Relaxed structures from a DFT study of Be on Cd's site at the I2 stacking fault on (0001) in CdS (P63mc)

They can include metastable forms and reference structures, such as a clean host or a free molecule. Learned potentials proposed many of the starting structures, and made any amorphous part.

A guest at one site (BeCd95S96), relaxed in r2SCAN:
192
Lattice="12.4917 -7.2121 0 0 14.4242 0 -2.082 -1.202 27.0713" pbc="T T T"
Be 0 0.001 0.004
S 0 0.001 2.189
S 6.247 -3.606 2.537
S 10.416 -3.615 2.534
S 4.152 0 2.534
S 8.328 0.001 2.531
S 2.075 3.597 2.534
S 6.244 3.606 2.537
S 10.415 3.618 2.534
S 0 7.214 2.537
S 4.164 7.213 2.531
S 8.34 7.212 2.534
S 2.076 10.83 2.534
Cd 10.474 -6.046 3.281
Cd 2.017 1.165 3.281
Cd 0 12.096 3.281
Cd 4.165 -2.404 3.366
Cd 8.333 -2.407 3.363
Cd 6.239 1.2 3.363
Cd 10.41 1.209 3.362
Cd 0 4.81 3.366
Cd 4.158 4.805 3.363
Cd 8.327 4.808 3.366
Cd 2.081 8.422 3.363
Cd 6.252 8.412 3.362
S 10.435 -6.024 5.846
S 2.057 1.188 5.845
S 0 12.05 5.846
S 4.165 -2.404 5.915
S 8.331 -2.405 5.914
S 6.241 1.2 5.914
S 10.41 1.207 5.914
S 0 4.81 5.915
S 4.16 4.806 5.914
S 8.327 4.808 5.915
S 2.082 8.419 5.914
S 6.249 8.413 5.914
Cd 10.413 -3.628 6.724
Cd 4.142 0.009 6.725
Cd 2.078 3.583 6.725
Cd 10.428 3.621 6.723
Cd 8.349 7.222 6.723
Cd 2.064 10.833 6.724
Cd 6.247 -3.606 6.751
Cd 0 0.001 6.765
Cd 8.328 0.001 6.751
Cd 6.244 3.606 6.75
Cd 0 7.215 6.751
Cd 4.164 7.212 6.751
S 6.246 -3.605 9.303
S 10.41 -3.612 9.281
S 0.001 0.001 9.305
S 4.156 0.003 9.282
S 8.327 0.002 9.303
S 2.08 3.598 9.282
S 6.246 3.607 9.302
S 10.417 3.61 9.281
S 0.001 7.213 9.302
S 4.165 7.211 9.303
S 8.334 7.217 9.281
S 2.076 10.822 9.281
Cd 10.407 -6.007 10.139
Cd 4.159 -2.401 10.125
Cd 8.333 -2.405 10.133
Cd 2.085 1.204 10.145
Cd 6.238 1.2 10.132
Cd 10.411 1.208 10.133
Cd 0 4.803 10.125
Cd 4.158 4.804 10.132
Cd 8.334 4.812 10.12
Cd 2.083 8.42 10.132
Cd 6.251 8.412 10.133
Cd 0.001 12.017 10.139
S 10.41 -6.008 12.69
S 4.166 -2.406 12.682
S 8.331 -2.4 12.688
S 2.082 1.203 12.696
S 6.24 1.2 12.688
S 10.41 1.205 12.689
S -0.001 4.811 12.682
S 4.159 4.804 12.688
S 8.328 4.809 12.676
S 2.086 8.416 12.688
S 6.248 8.414 12.689
S 0.001 12.02 12.69
Cd 8.328 -4.804 13.53
Cd 2.087 -1.205 13.53
Cd 6.246 -1.204 13.533
Cd 10.412 -1.199 13.537
Cd -0.001 2.411 13.53
Cd 4.164 2.405 13.544
Cd 8.323 2.405 13.523
Cd 2.08 6.012 13.533
Cd 6.244 6.006 13.523
Cd 10.407 6.009 13.525
Cd 0.003 9.614 13.53
Cd 4.167 9.617 13.537
S 8.329 -4.802 16.083
S 2.087 -1.206 16.083
S 6.246 -1.202 16.088
S 10.41 -1.202 16.093
S -0.002 2.411 16.083
S 4.165 2.405 16.099
S 8.321 2.404 16.078
S 2.081 6.011 16.088
S 6.242 6.006 16.078
S 10.409 6.01 16.078
S 0.006 9.615 16.083
S 4.164 9.617 16.093
Cd 6.248 -3.606 16.937
Cd 10.409 -3.607 16.943
Cd 0.004 0.003 16.909
Cd 4.163 -0.002 16.937
Cd 8.327 0.004 16.934
Cd 2.079 3.607 16.937
Cd 6.249 3.608 16.943
Cd 10.409 3.601 16.909
Cd 0.001 7.215 16.937
Cd 4.166 7.21 16.934
Cd 8.322 7.215 16.909
Cd 2.08 10.819 16.943
S 6.255 -3.607 19.491
S 10.409 -3.612 19.498
S 0.005 0.004 19.46
S 4.157 -0.007 19.491
S 8.324 0.01 19.488
S 2.072 3.605 19.491
S 6.252 3.61 19.498
S 10.409 3.6 19.459
S 0.003 7.222 19.491
S 4.17 7.205 19.488
S 8.322 7.216 19.459
S 2.076 10.822 19.498
Cd 8.33 -4.823 20.342
Cd 2.067 -1.196 20.343
Cd 6.246 -1.201 20.327
Cd 10.409 -1.198 20.313
Cd -0.002 2.389 20.343
Cd 4.161 2.403 20.313
Cd 8.34 2.414 20.343
Cd 2.082 6.011 20.327
Cd 6.26 6.017 20.343
Cd 10.409 6.01 20.263
Cd -0.013 9.626 20.342
Cd 4.166 9.615 20.313
S 10.409 6.011 22.805
S 8.328 -4.85 22.898
S 2.045 -1.181 22.898
S 6.246 -1.201 22.882
S 10.409 -1.202 22.865
S -0.001 2.362 22.898
S 4.164 2.405 22.865
S 8.364 2.426 22.898
S 2.082 6.011 22.882
S 6.283 6.032 22.898
S -0.037 9.638 22.898
S 4.163 9.617 22.866
Cd 6.252 -3.614 23.707
Cd 10.41 -3.61 23.681
Cd 4.153 -0.001 23.707
Cd 8.332 0.011 23.708
Cd 2.075 3.598 23.707
Cd 6.25 3.609 23.682
Cd -0.004 7.223 23.707
Cd 4.174 7.211 23.708
Cd 2.077 10.821 23.681
Cd -0.062 -0.035 23.792
Cd 10.41 3.678 23.792
Cd 8.39 7.177 23.792
S 10.409 -3.592 26.229
S 6.234 3.6 26.229
S 2.093 10.812 26.229
S 6.303 -3.645 26.257
S 4.101 -0.029 26.257
S 8.333 0.07 26.257
S 2.024 3.567 26.257
S 4.226 7.183 26.257
S -0.006 7.282 26.257
S -0.294 -0.169 26.352
S 10.409 3.946 26.352
S 8.621 7.043 26.353
Cd 6.245 -1.201 27.049
Cd 2.082 6.011 27.049
Cd 8.393 -4.904 27.059
Cd 4.18 -4.817 27.06
Cd 1.965 -1.21 27.059
Cd -0.066 2.308 27.059
Cd 4.147 2.395 27.06
Cd 8.379 2.51 27.059
Cd -2.082 6.03 27.06
Cd 6.363 6.002 27.059
Cd -0.051 9.722 27.059
